Relaxed structures from a DFT study of Cl substituting for Co at the coincidence interface of B20 CoSi(001) with Ta-terminated WC-type TaN(0001)

They can include metastable forms and reference structures, such as a clean host or a free molecule. Learned potentials proposed many of the starting structures, and made any amorphous part.

A periodic cell (ClCo79N63Si80Ta84), relaxed in r2SCAN with the first 74 atoms held:
307
Lattice="8.7644 0 0 -4.3822 17.5288 0 -0.3116 -1.0505 22.454" pbc="T T T"
Co 3.882 3.992 0.503
Co -0.502 4.121 0.508
Co 3.947 8.681 0.545
Co -0.561 8.758 0.528
Si 7.466 1.862 0.631
Si 3.067 6.29 0.577
Si -1.336 6.476 0.585
Si 2.982 1.716 0.663
Si 3.086 10.933 0.671
Si -1.466 11.014 0.71
Co -0.606 13.179 0.732
Co -0.593 17.106 0.742
Co 4.016 17.264 0.721
Co 4.055 13.082 0.756
Si 3.081 15.164 0.82
Si 1.692 13.062 0.906
Si -1.637 15.138 0.925
Si 1.684 17.248 0.906
Si 1.688 8.6 0.998
Si 1.69 4.043 1.128
Si 6.053 4.155 1.085
Co 0.833 6.434 1.306
Co 5.19 6.435 1.349
Si 6.054 8.641 1.275
Co 0.816 10.894 1.315
Co 5.2 1.917 1.366
Co 0.803 1.946 1.489
Co 0.853 15.151 1.524
Si -2.711 17.23 1.525
Co 5.17 10.843 1.577
Si -2.705 12.961 1.594
Co -3.662 15.147 1.78
N -0.018 4.941 19.437
N -0.019 -0.039 19.543
N 2.909 -0.026 19.532
N 5.828 0.007 19.532
N 7.292 2.448 19.5
N 1.429 2.474 19.473
N 4.379 2.505 19.486
N 2.913 4.954 19.464
N 5.825 4.983 19.461
N -1.473 7.415 19.494
N 1.437 7.44 19.463
N 4.38 7.473 19.518
N 0.001 9.927 19.483
N 2.921 9.933 19.542
N -2.922 9.959 19.544
N -1.463 12.439 19.6
N 1.44 12.474 19.552
N 4.381 12.469 19.633
N -2.93 14.991 19.624
N 0.008 15.025 19.561
N 2.909 14.967 19.618
Ta -1.467 4.138 20.834
Ta 2.89 1.722 20.862
Ta 2.886 6.648 20.875
Ta -1.422 9.074 20.869
Ta 4.372 -0.806 21.004
Ta 7.263 -0.847 20.96
Ta 0.023 1.628 21.005
Ta 5.803 1.726 21.044
Ta 1.437 4.118 21.017
Ta 4.364 4.226 20.956
Ta 0.008 6.552 20.969
Ta 5.821 6.644 21.05
Ta 1.441 9.048 21.025
Ta 4.381 9.159 21.033
Ta 0.008 11.543 21.02
Ta 2.894 11.606 20.99
Ta -1.439 14.159 20.99
Ta 1.46 -0.855 21.132
Ta 1.414 14.095 21.057
Ta -2.907 11.592 21.153
Ta 4.412 14.145 21.185
Co -1.404 5.442 2.61
Co 2.99 5.402 2.642
Co 7.328 0.996 2.719
Si 3.879 3.243 2.723
Si -0.535 3.284 2.72
Si -0.496 7.73 2.705
Si 3.854 7.707 2.714
Co 2.943 9.841 2.701
Co -1.39 9.891 2.741
Co 3.018 1.014 2.812
Si -0.471 12.101 2.863
Si 3.819 12.078 2.907
Co 2.932 14.158 2.875
Si -0.492 16.389 2.933
Si 3.782 16.435 2.941
Co -1.389 14.208 2.974
Co 6.102 3.232 3.55
Si 0.846 5.489 3.451
Si 5.236 5.486 3.469
Si 0.836 9.896 3.526
Si 0.83 1.086 3.616
Si 5.236 1.06 3.568
Co 1.733 3.232 3.582
Co 1.72 7.648 3.573
Co 6.116 7.65 3.57
Si 5.225 9.877 3.621
Si 0.841 14.219 3.701
Co -2.657 12.004 3.777
Co 1.703 12.001 3.774
Si -3.561 14.225 3.809
Co 1.7 16.348 3.784
Co -2.661 16.367 3.807
Co -0.477 4.176 4.818
Co 3.927 4.163 4.827
Si 7.409 1.94 4.912
Si -1.341 6.317 4.869
Si 3.036 6.31 4.855
Co 3.905 8.546 4.882
Co -0.482 8.561 4.874
Co 3.909 -0.22 5.017
Co 8.273 -0.211 4.982
Si 3.025 1.925 4.957
Si -1.338 10.684 5.04
Si 3.022 10.67 5.027
Co -0.478 12.91 5.074
Co 3.881 12.899 5.071
Si 3.009 15.046 5.123
Si -1.352 15.06 5.142
Si 1.646 4.132 5.675
Si 6.066 4.113 5.687
Co 0.775 6.366 5.727
Co 5.187 6.37 5.726
Si 1.652 8.499 5.732
Co 0.773 1.991 5.792
Co 5.192 1.98 5.794
Si 6.061 8.496 5.761
Si 1.628 -0.258 5.867
Co 0.777 10.716 5.901
Co 5.162 10.724 5.909
Si -2.727 12.854 5.94
Si 1.656 12.855 5.933
Si 1.636 17.248 5.865
Co -3.603 15.093 5.976
Co 0.79 15.097 5.985
Co 7.354 1.087 7.011
Si 3.859 3.292 7.03
Co -1.395 5.424 6.992
Co 2.974 5.44 6.964
Co 2.947 1.073 7.095
Si 3.866 7.663 7.095
Co 2.954 9.776 7.132
Si -0.534 3.294 7.167
Si -0.543 7.642 7.165
Co -1.408 9.774 7.159
Si -0.558 16.44 7.24
Si 3.845 16.496 7.199
Si -0.542 12.017 7.302
Si 3.839 12.016 7.313
Co -1.439 14.187 7.271
Co 2.97 14.191 7.273
Si 5.272 5.501 7.825
Co 1.702 3.29 7.875
Si 0.799 5.466 7.856
Co 1.673 7.601 7.93
Si 0.729 1.146 8.022
Si 5.245 1.144 7.961
Co 6.141 3.238 7.972
Co 6.123 7.576 8.022
Si 0.808 9.796 8.017
Si 5.243 9.833 8.014
Co 1.694 11.924 8.136
Si 0.841 14.24 8.128
Co -2.74 16.458 8.117
Co -2.669 11.956 8.175
Si -3.607 14.284 8.152
Co 1.712 16.437 8.161
Co 3.965 4.217 9.049
Si 3.019 6.299 9.205
Co 3.91 8.525 9.233
Co 3.769 -0.115 9.259
Si 2.991 2.042 9.284
Co -0.543 4.294 9.334
Co -0.506 8.489 9.401
Co -0.518 12.925 9.438
Co 3.867 12.841 9.501
Si -1.412 15.131 9.536
Si 3.014 10.582 9.626
Si -1.363 10.671 9.717
Cl 7.607 -0.418 9.82
Si 1.946 4.249 9.929
Si -1.383 6.355 9.876
Si 5.976 4.314 10.039
Si 1.631 0.068 10.14
Co 5.045 2.164 10.074
Co 0.879 2.262 10.122
Co 0.925 6.247 10.075
Co 5.007 6.359 10.078
Si 1.786 8.331 10.083
Si 2.916 14.723 10.134
Si 7.375 2.35 10.158
Si 5.984 8.42 10.151
Si -2.72 12.947 10.242
Co 0.819 10.48 10.295
Co 5.198 10.639 10.296
Si 1.546 12.685 10.254
Co -3.499 15.16 10.328
Co 0.672 15.182 10.284
Si 5.574 0.006 10.353
Ta 4.345 4.154 12.125
Ta 2.9 6.631 12.137
Ta 2.919 1.59 12.154
Ta 4.33 9.139 12.237
Ta -1.447 9.243 12.228
Ta 0.007 1.55 12.306
Ta 7.318 4.107 12.28
Ta 1.409 4.154 12.307
Ta -0.036 6.672 12.278
Ta 5.872 6.657 12.296
Ta 2.933 11.634 12.257
Ta -0.003 11.744 12.326
Ta -1.462 14.153 12.258
Ta 2.922 16.586 12.32
Ta 5.862 1.623 12.356
Ta 1.461 9.227 12.399
Ta 4.371 14.079 12.365
Ta 1.469 14.162 12.42
Ta -2.945 16.596 12.443
Ta -0.039 16.638 12.361
Ta -2.943 11.657 12.45
N 1.454 2.43 13.711
N 4.36 2.456 13.688
N -0.024 5.004 13.75
N 2.913 4.979 13.67
N 5.829 4.959 13.692
N -1.472 7.519 13.739
N 1.449 7.481 13.726
N 4.375 7.477 13.712
N -0.013 -0.09 13.829
N 5.84 -0.075 13.79
N 2.905 -0.05 13.795
N 7.312 2.463 13.768
N -0.021 10.02 13.779
N 2.929 9.989 13.781
N 5.83 9.962 13.771
N -1.469 12.502 13.828
N 1.449 12.469 13.818
N -2.935 14.933 13.823
N -0.013 14.98 13.809
N 2.933 14.97 13.844
N 4.383 12.453 13.863
Ta 1.45 4.132 15.149
Ta 4.369 4.131 15.117
Ta 2.913 6.64 15.128
Ta -0.008 1.619 15.197
Ta 2.911 1.627 15.156
Ta 5.832 1.623 15.195
Ta 7.292 4.134 15.161
Ta 5.83 6.64 15.159
Ta -0.011 6.65 15.164
Ta -1.471 9.147 15.184
Ta 1.452 9.144 15.208
Ta 4.374 9.137 15.189
Ta 2.915 11.643 15.236
Ta -0.01 11.651 15.236
Ta -1.468 14.145 15.246
Ta -0.01 16.65 15.231
Ta 2.914 16.643 15.242
Ta -2.927 11.641 15.268
Ta 1.454 14.142 15.265
Ta 4.375 14.136 15.276
Ta -2.928 16.638 15.257
N 1.451 2.463 16.61
N 4.369 2.468 16.603
N 7.292 2.455 16.623
N -0.007 4.965 16.596
N 2.911 4.965 16.58
N 5.824 4.968 16.59
N -1.476 7.465 16.613
N 1.453 7.466 16.609
N 4.372 7.468 16.61
N -0.008 9.972 16.649
N -0.009 -0.05 16.677
N 2.911 -0.044 16.661
N 5.833 -0.042 16.666
N 2.918 9.971 16.658
N 5.83 9.968 16.663
N -1.47 12.478 16.702
N 1.455 12.474 16.692
N 4.375 12.473 16.717
N -2.93 14.972 16.716
N -0.01 14.98 16.695
N 2.918 14.973 16.711
Ta -1.478 4.129 18.028
Ta 1.449 4.132 18.047
Ta 4.37 4.139 18.036
Ta -0.012 6.624 18.047
Ta 2.912 6.629 18.033
Ta -0.014 1.624 18.082
Ta 2.909 1.633 18.051
Ta 5.828 1.635 18.085
Ta 5.827 6.633 18.064
Ta -1.472 9.126 18.067
Ta 1.456 9.129 18.087
Ta 4.376 9.134 18.101
Ta -0.007 11.635 18.122
Ta 2.917 11.635 18.133
Ta 1.453 14.146 18.15
Ta -0.01 16.664 18.117
Ta 2.91 16.651 18.124
Ta -2.929 11.638 18.166
Ta -1.466 14.144 18.152
Ta 4.376 14.141 18.192
Ta -2.933 16.651 18.15

A periodic cell (ClCo79N63Si80Ta84), relaxed in r2SCAN with the first 74 atoms held:
307
Lattice="8.7644 0 0 -4.3822 17.5288 0 -0.3116 -1.0505 22.454" pbc="T T T"
Co 3.882 3.992 0.503
Co -0.502 4.121 0.508
Co 3.947 8.681 0.545
Co -0.561 8.758 0.528
Si 7.466 1.862 0.631
Si 3.067 6.29 0.577
Si -1.336 6.476 0.585
Si 2.982 1.716 0.663
Si 3.086 10.933 0.671
Si -1.466 11.014 0.71
Co -0.606 13.179 0.732
Co -0.593 17.106 0.742
Co 4.016 17.264 0.721
Co 4.055 13.082 0.756
Si 3.081 15.164 0.82
Si 1.692 13.062 0.906
Si -1.637 15.138 0.925
Si 1.684 17.248 0.906
Si 1.688 8.6 0.998
Si 1.69 4.043 1.128
Si 6.053 4.155 1.085
Co 0.833 6.434 1.306
Co 5.19 6.435 1.349
Si 6.054 8.641 1.275
Co 0.816 10.894 1.315
Co 5.2 1.917 1.366
Co 0.803 1.946 1.489
Co 0.853 15.151 1.524
Si -2.711 17.23 1.525
Co 5.17 10.843 1.577
Si -2.705 12.961 1.594
Co -3.662 15.147 1.78
N -0.018 4.941 19.437
N -0.019 -0.039 19.543
N 2.909 -0.026 19.532
N 5.828 0.007 19.532
N 7.292 2.448 19.5
N 1.429 2.474 19.473
N 4.379 2.505 19.486
N 2.913 4.954 19.464
N 5.825 4.983 19.461
N -1.473 7.415 19.494
N 1.437 7.44 19.463
N 4.38 7.473 19.518
N 0.001 9.927 19.483
N 2.921 9.933 19.542
N -2.922 9.959 19.544
N -1.463 12.439 19.6
N 1.44 12.474 19.552
N 4.381 12.469 19.633
N -2.93 14.991 19.624
N 0.008 15.025 19.561
N 2.909 14.967 19.618
Ta -1.467 4.138 20.834
Ta 2.89 1.722 20.862
Ta 2.886 6.648 20.875
Ta -1.422 9.074 20.869
Ta 4.372 -0.806 21.004
Ta 7.263 -0.847 20.96
Ta 0.023 1.628 21.005
Ta 5.803 1.726 21.044
Ta 1.437 4.118 21.017
Ta 4.364 4.226 20.956
Ta 0.008 6.552 20.969
Ta 5.821 6.644 21.05
Ta 1.441 9.048 21.025
Ta 4.381 9.159 21.033
Ta 0.008 11.543 21.02
Ta 2.894 11.606 20.99
Ta -1.439 14.159 20.99
Ta 1.46 -0.855 21.132
Ta 1.414 14.095 21.057
Ta -2.907 11.592 21.153
Ta 4.412 14.145 21.185
Co -1.394 5.442 2.61
Co 2.999 5.406 2.636
Co 7.337 0.991 2.721
Si 3.885 3.242 2.719
Si -0.536 3.281 2.714
Si -0.484 7.745 2.693
Si 3.869 7.723 2.703
Co -1.376 9.907 2.736
Co 2.959 9.859 2.699
Co 3.023 1.016 2.817
Si -0.456 12.122 2.859
Si 3.836 12.099 2.905
Co 2.946 14.175 2.883
Si -0.476 16.401 2.941
Co -1.376 14.219 2.976
Si 3.801 16.441 2.962
Si 0.86 5.498 3.439
Si 5.242 5.494 3.454
Co 1.737 7.676 3.549
Si 0.854 9.927 3.511
Si 0.838 1.078 3.624
Si 5.239 1.065 3.573
Co 1.736 3.227 3.565
Co 6.106 3.234 3.558
Co 6.128 7.67 3.557
Si 5.247 9.905 3.615
Si 0.859 14.244 3.706
Co -2.639 12.032 3.778
Co 1.72 12.029 3.771
Si -3.542 14.248 3.819
Co -2.646 16.375 3.815
Co 1.72 16.368 3.81
Co -0.48 4.173 4.809
Co 3.922 4.172 4.812
Si -1.318 6.345 4.835
Si 3.056 6.34 4.828
Co -0.453 8.595 4.85
Si 7.398 1.883 4.894
Co 3.933 8.576 4.859
Co 3.931 -0.202 5.042
Co 8.298 -0.213 5.039
Si 3.032 1.936 4.976
Si -1.304 10.722 5.025
Si 3.057 10.709 5.013
Co -0.449 12.939 5.076
Co 3.913 12.928 5.074
Si 3.038 15.072 5.145
Si -1.326 15.081 5.155
Si 1.674 4.145 5.633
Si 6.015 4.169 5.676
Co 0.813 6.419 5.674
Co 5.202 6.398 5.698
Si 6.097 8.537 5.734
Si 1.697 8.564 5.694
Co 0.802 1.988 5.812
Co 5.201 1.979 5.809
Si 1.673 -0.263 5.88
Si 6.058 -0.261 5.905
Co 0.81 10.762 5.886
Co 5.197 10.763 5.896
Si -2.69 12.887 5.944
Si 1.687 12.889 5.93
Co -3.584 15.13 6.018
Co 0.815 15.123 5.996
Si -0.765 3.274 6.878
Co 2.98 5.453 6.924
Co -1.342 5.524 6.979
Co 2.969 1.102 7.144
Co 7.401 1.092 7.128
Si 3.803 3.291 7.064
Si 3.928 7.727 7.054
Si -0.485 7.761 7.105
Co -1.366 9.838 7.14
Co 3.012 9.846 7.119
Si -0.493 12.061 7.324
Si 3.889 12.061 7.326
Co -1.39 14.208 7.29
Co 2.996 14.21 7.285
Si -0.496 16.456 7.287
Si 3.869 16.456 7.378
Si 5.311 5.53 7.8
Si 0.821 5.748 7.825
Co 1.764 7.746 7.894
Si 0.836 1.027 7.982
Si 5.272 1.171 7.994
Co 6.094 3.278 7.958
Co 6.167 7.628 7.972
Si 0.849 9.881 8.018
Si 5.307 9.886 8.004
Co 1.741 11.996 8.146
Si 0.869 14.272 8.141
Co -2.644 16.429 8.145
Co -2.62 12.004 8.195
Si -3.539 14.271 8.153
Co 1.768 16.438 8.185
Cl 0.623 3.601 8.527
Co 4.042 4.229 9.046
Si 3.099 6.338 9.09
Si 3.074 2.102 9.227
Co 4.002 8.566 9.195
Co 3.934 -0.084 9.328
Si -1.242 6.317 9.428
Co -0.451 8.55 9.394
Co -0.464 12.981 9.495
Co 3.901 12.971 9.516
Co 8.288 -0.038 9.617
Si 3.089 10.657 9.59
Si -1.334 15.197 9.63
Si -1.306 10.716 9.762
Si 3.032 15.142 9.84
Co 1.057 6.394 10.001
Co 5.068 6.375 10.046
Si 1.92 8.445 10.047
Co 5.086 2.212 10.136
Co 1.002 2.262 10.116
Si 6.089 4.338 10.059
Si 6.073 8.377 10.149
Si 5.999 -0.04 10.219
Si 1.802 0.06 10.166
Si 7.365 2.148 10.159
Si 1.669 12.821 10.248
Si 2.323 4.434 10.279
Co 0.904 10.552 10.269
Co 5.247 10.647 10.285
Si -2.704 12.981 10.256
Co 0.783 15.213 10.315
Co -3.498 15.269 10.336
Co -0.36 4.381 10.362
Ta 2.897 1.593 12.172
Ta 4.35 4.153 12.162
Ta -0.083 6.612 12.243
Ta 2.875 6.605 12.153
Ta 4.312 9.125 12.202
Ta -1.455 9.206 12.247
Ta -0.024 1.515 12.314
Ta 5.849 6.634 12.299
Ta 2.924 11.63 12.254
Ta 0.003 11.732 12.304
Ta 4.356 14.069 12.328
Ta -1.454 14.165 12.255
Ta 2.923 16.566 12.294
Ta -0.018 16.677 12.284
Ta 5.825 1.577 12.365
Ta 7.241 4.034 12.385
Ta 1.37 4.083 12.404
Ta 1.435 9.193 12.377
Ta -2.94 11.648 12.44
Ta 1.479 14.17 12.423
Ta -2.974 16.593 12.433
N 1.435 2.399 13.749
N 4.345 2.446 13.709
N 2.895 4.964 13.698
N 5.791 4.952 13.745
N 1.421 7.444 13.707
N -1.48 7.501 13.742
N 4.36 7.47 13.706
N -0.02 -0.1 13.835
N 2.899 -0.06 13.77
N 5.82 -0.097 13.788
N 7.292 2.401 13.819
N -0.069 4.969 13.77
N -0.026 10.011 13.77
N 2.915 9.968 13.759
N 5.821 9.954 13.761
N -1.469 12.495 13.811
N 1.449 12.46 13.806
N 4.378 12.452 13.846
N -2.934 14.927 13.808
N 2.928 14.947 13.84
N -0.018 14.983 13.787
Ta 4.351 4.119 15.141
Ta 2.897 6.629 15.131
Ta -0.021 1.598 15.214
Ta 2.901 1.609 15.164
Ta 5.818 1.601 15.209
Ta 1.434 4.117 15.18
Ta 7.271 4.115 15.199
Ta -0.028 6.636 15.162
Ta 5.815 6.633 15.165
Ta -1.479 9.138 15.182
Ta 1.441 9.131 15.196
Ta 4.364 9.13 15.178
Ta -0.014 11.643 15.225
Ta 2.91 11.633 15.224
Ta -1.47 14.137 15.236
Ta -0.019 16.635 15.214
Ta 2.905 16.625 15.235
Ta -2.932 11.634 15.259
Ta 1.449 14.132 15.259
Ta 4.373 14.126 15.265
Ta -2.934 16.625 15.252
N 1.441 2.448 16.625
N 7.283 2.438 16.64
N 4.359 2.456 16.614
N -0.017 4.959 16.611
N 2.901 4.959 16.592
N 5.81 4.964 16.606
N -1.484 7.46 16.613
N 1.443 7.46 16.606
N 4.363 7.465 16.609
N -0.012 9.966 16.642
N 2.912 9.964 16.649
N -0.015 -0.065 16.68
N 2.905 -0.056 16.658
N 5.825 -0.057 16.665
N 5.824 9.963 16.657
N -1.473 12.471 16.694
N 1.452 12.466 16.685
N 4.371 12.467 16.709
N -2.934 14.963 16.71
N -0.015 14.973 16.687
N 2.915 14.964 16.706
Ta -1.483 4.124 18.039
Ta 4.364 4.135 18.044
Ta -0.016 6.623 18.049
Ta 2.907 6.628 18.035
Ta -0.018 1.615 18.089
Ta 2.905 1.625 18.055
Ta 5.823 1.627 18.09
Ta 1.444 4.128 18.056
Ta 5.822 6.632 18.067
Ta -1.475 9.124 18.065
Ta 1.453 9.127 18.083
Ta 4.372 9.133 18.097
Ta -0.009 11.631 18.118
Ta 2.915 11.631 18.128
Ta -1.468 14.139 18.148
Ta 1.451 14.141 18.146
Ta -2.936 16.644 18.148
Ta 2.907 16.643 18.123
Ta -0.013 16.657 18.113
Ta -2.931 11.635 18.162
Ta 4.374 14.136 18.187

A periodic cell (ClCo79N63Si80Ta84), relaxed in r2SCAN with the first 74 atoms held:
307
Lattice="8.7644 0 0 -4.3822 17.5288 0 -0.3116 -1.0505 22.454" pbc="T T T"
Co 3.882 3.992 0.503
Co -0.502 4.121 0.508
Co 3.947 8.681 0.545
Co -0.561 8.758 0.528
Si 7.466 1.862 0.631
Si 3.067 6.29 0.577
Si -1.336 6.476 0.585
Si 2.982 1.716 0.663
Si 3.086 10.933 0.671
Si -1.466 11.014 0.71
Co -0.606 13.179 0.732
Co -0.593 17.106 0.742
Co 4.016 17.264 0.721
Co 4.055 13.082 0.756
Si 3.081 15.164 0.82
Si 1.692 13.062 0.906
Si -1.637 15.138 0.925
Si 1.684 17.248 0.906
Si 1.688 8.6 0.998
Si 1.69 4.043 1.128
Si 6.053 4.155 1.085
Co 0.833 6.434 1.306
Co 5.19 6.435 1.349
Si 6.054 8.641 1.275
Co 0.816 10.894 1.315
Co 5.2 1.917 1.366
Co 0.803 1.946 1.489
Co 0.853 15.151 1.524
Si -2.711 17.23 1.525
Co 5.17 10.843 1.577
Si -2.705 12.961 1.594
Co -3.662 15.147 1.78
N -0.018 4.941 19.437
N -0.019 -0.039 19.543
N 2.909 -0.026 19.532
N 5.828 0.007 19.532
N 7.292 2.448 19.5
N 1.429 2.474 19.473
N 4.379 2.505 19.486
N 2.913 4.954 19.464
N 5.825 4.983 19.461
N -1.473 7.415 19.494
N 1.437 7.44 19.463
N 4.38 7.473 19.518
N 0.001 9.927 19.483
N 2.921 9.933 19.542
N -2.922 9.959 19.544
N -1.463 12.439 19.6
N 1.44 12.474 19.552
N 4.381 12.469 19.633
N -2.93 14.991 19.624
N 0.008 15.025 19.561
N 2.909 14.967 19.618
Ta -1.467 4.138 20.834
Ta 2.89 1.722 20.862
Ta 2.886 6.648 20.875
Ta -1.422 9.074 20.869
Ta 4.372 -0.806 21.004
Ta 7.263 -0.847 20.96
Ta 0.023 1.628 21.005
Ta 5.803 1.726 21.044
Ta 1.437 4.118 21.017
Ta 4.364 4.226 20.956
Ta 0.008 6.552 20.969
Ta 5.821 6.644 21.05
Ta 1.441 9.048 21.025
Ta 4.381 9.159 21.033
Ta 0.008 11.543 21.02
Ta 2.894 11.606 20.99
Ta -1.439 14.159 20.99
Ta 1.46 -0.855 21.132
Ta 1.414 14.095 21.057
Ta -2.907 11.592 21.153
Ta 4.412 14.145 21.185
Co -1.406 5.437 2.611
Co 2.985 5.4 2.64
Co 7.332 0.996 2.727
Si 3.877 3.241 2.722
Si -0.541 3.278 2.727
Si -0.498 7.732 2.701
Si 3.851 7.708 2.708
Co 2.94 9.845 2.699
Co -1.392 9.895 2.741
Co 3.012 1.012 2.812
Si -0.475 12.105 2.862
Si 3.818 12.084 2.905
Co 2.931 14.163 2.876
Si -0.495 16.388 2.932
Co -1.395 14.21 2.975
Si 3.787 16.439 2.955
Si 0.84 5.486 3.452
Si 5.233 5.482 3.466
Si 0.832 9.903 3.522
Si 0.817 1.08 3.629
Si 5.236 1.054 3.569
Co 1.723 3.228 3.59
Co 6.101 3.219 3.566
Co 1.715 7.654 3.565
Co 6.114 7.655 3.563
Si 5.224 9.885 3.618
Si 0.839 14.224 3.7
Co -2.661 12.012 3.778
Co 1.699 12.008 3.766
Si -3.566 14.232 3.814
Co 1.703 16.35 3.788
Co -2.669 16.368 3.813
Co -0.488 4.174 4.828
Co 3.914 4.163 4.823
Si 3.03 6.315 4.839
Si 3.026 1.921 4.939
Si -1.344 6.322 4.858
Co -0.487 8.568 4.867
Co 3.898 8.559 4.866
Co 3.917 -0.228 5.012
Co 8.26 -0.22 5.026
Si 7.396 1.923 4.952
Si -1.342 10.693 5.035
Si 3.018 10.684 5.021
Co -0.484 12.918 5.071
Co 3.881 12.908 5.07
Si -1.359 15.062 5.145
Si 3.007 15.054 5.133
Si 1.633 4.123 5.689
Si 6.051 4.11 5.69
Co 0.77 6.38 5.712
Co 5.182 6.381 5.706
Si 1.644 8.516 5.72
Si 6.062 8.512 5.748
Co 0.761 1.986 5.815
Co 5.182 1.955 5.807
Co 0.769 10.734 5.892
Co 5.154 10.739 5.908
Si -2.73 12.866 5.939
Si 1.652 12.861 5.924
Si 1.65 17.238 5.883
Si -2.777 17.252 5.875
Co -3.625 15.114 6.006
Co 0.787 15.094 5.981
Co 2.958 5.461 6.945
Co 2.959 1.034 7.038
Si 3.84 3.299 7.012
Co -1.395 5.445 6.982
Si 3.871 7.71 7.047
Co 7.343 1.071 7.11
Co 2.936 9.8 7.127
Si -0.552 3.297 7.153
Si -0.535 7.655 7.184
Co -1.411 9.793 7.153
Si -0.541 16.416 7.25
Si -0.543 12.033 7.315
Si 3.838 12.038 7.327
Co -1.437 14.188 7.278
Co 2.956 14.189 7.269
Si 3.829 16.462 7.352
Si 0.779 5.472 7.83
Si 5.312 5.542 7.804
Co 1.702 3.325 7.94
Co 1.667 7.609 7.937
Si 5.238 1.129 7.977
Si 0.742 1.172 7.992
Co 6.101 3.216 7.952
Co 6.115 7.615 8.011
Si 0.779 9.833 8.007
Si 5.244 9.86 8.014
Co 1.689 11.968 8.143
Si 0.829 14.247 8.126
Si -3.586 14.27 8.142
Co -2.703 16.444 8.126
Co -2.672 11.984 8.186
Co 1.727 16.397 8.171
Co 4.01 4.283 8.976
Si 2.969 1.762 9.091
Si 3.097 6.328 9.05
Co 3.896 8.554 9.208
Co 3.901 -0.189 9.309
Co -0.609 4.238 9.26
Co -0.516 8.498 9.428
Co 8.214 -0.046 9.525
Co -0.511 12.964 9.474
Co 3.855 12.968 9.508
Si 3.014 10.652 9.608
Si -1.384 15.161 9.591
Si -1.372 10.717 9.742
Si -1.431 6.349 9.8
Si 2.984 15.128 9.837
Si 7.338 2.133 9.953
Si 5.976 4.284 10.025
Si 1.764 8.492 9.998
Co 0.914 2.203 10.122
Co 4.902 2.168 10.117
Co 4.985 6.399 10.108
Si 5.962 -0.062 10.205
Si 1.698 -0.014 10.18
Si 5.965 8.438 10.156
Si 1.62 12.824 10.245
Si -2.749 12.985 10.249
Si 2.623 3.565 10.345
Co 0.813 10.579 10.255
Co 5.18 10.665 10.284
Co 0.735 15.184 10.311
Co -3.544 15.279 10.325
Cl 1.347 5.745 10.603
Ta 2.898 1.552 12.193
Ta 4.398 4.144 12.185
Ta 2.927 6.692 12.225
Ta -1.427 9.256 12.221
Ta -1.456 14.167 12.248
Ta -0.035 1.514 12.275
Ta 5.848 1.587 12.322
Ta 7.326 4.061 12.251
Ta -0.037 6.691 12.262
Ta 5.902 6.654 12.305
Ta 4.348 9.154 12.251
Ta 2.924 11.639 12.252
Ta 0.008 11.746 12.318
Ta 4.355 14.079 12.333
Ta 2.93 16.571 12.278
Ta -0.014 16.673 12.289
Ta 1.413 4.112 12.365
Ta 1.469 9.213 12.376
Ta -2.936 11.665 12.444
Ta 1.484 14.176 12.424
Ta -2.968 16.584 12.462
N 1.442 2.419 13.723
N 4.368 2.45 13.692
N -0.033 4.995 13.748
N 2.923 4.972 13.708
N 5.846 4.958 13.703
N -1.449 7.521 13.736
N 1.463 7.492 13.748
N 4.396 7.474 13.73
N -0.016 -0.089 13.831
N 2.904 -0.06 13.784
N 5.829 -0.082 13.773
N 7.307 2.443 13.758
N -0.011 10.025 13.773
N 2.936 9.989 13.778
N 5.839 9.967 13.766
N -1.464 12.506 13.818
N 1.456 12.473 13.813
N 4.384 12.46 13.849
N -2.931 14.928 13.821
N -0.015 14.99 13.788
N 2.933 14.958 13.841
Ta 4.377 4.126 15.132
Ta -0.011 1.612 15.193
Ta 2.912 1.619 15.159
Ta 5.831 1.615 15.185
Ta 1.452 4.127 15.167
Ta 7.294 4.126 15.155
Ta -0.004 6.647 15.163
Ta 2.922 6.637 15.15
Ta 5.841 6.639 15.164
Ta -1.462 9.15 15.182
Ta 1.459 9.148 15.205
Ta 4.384 9.139 15.192
Ta 2.919 11.644 15.23
Ta -0.005 11.654 15.231
Ta -1.465 14.145 15.239
Ta -0.01 16.646 15.213
Ta 2.911 16.638 15.229
Ta -2.923 11.644 15.263
Ta 1.455 14.142 15.26
Ta 4.377 14.134 15.268
Ta -2.93 16.634 15.258
N 1.45 2.457 16.614
N 4.372 2.462 16.605
N 7.292 2.451 16.619
N -0.007 4.963 16.597
N 2.915 4.962 16.59
N 5.83 4.966 16.593
N -1.468 7.465 16.613
N 1.455 7.467 16.611
N 4.379 7.469 16.616
N -0.004 9.973 16.647
N -0.012 -0.055 16.674
N 2.912 -0.048 16.658
N 5.832 -0.047 16.658
N 2.922 9.972 16.657
N 5.836 9.97 16.661
N -1.467 12.479 16.698
N 1.458 12.474 16.689
N 4.377 12.474 16.712
N -2.93 14.97 16.713
N -0.01 14.981 16.689
N 2.919 14.973 16.706
Ta -1.476 4.127 18.027
Ta 4.372 4.137 18.04
Ta -0.01 6.624 18.048
Ta 2.915 6.629 18.039
Ta -0.015 1.621 18.081
Ta 2.91 1.63 18.052
Ta 5.829 1.632 18.082
Ta 1.449 4.13 18.051
Ta 5.831 6.633 18.066
Ta -1.469 9.126 18.066
Ta 1.458 9.13 18.087
Ta 4.379 9.135 18.101
Ta -0.005 11.635 18.12
Ta 2.919 11.636 18.131
Ta -1.466 14.144 18.15
Ta 1.454 14.146 18.147
Ta -2.933 16.649 18.149
Ta 2.91 16.649 18.12
Ta -0.009 16.662 18.112
Ta -2.928 11.639 18.164
Ta 4.376 14.141 18.189
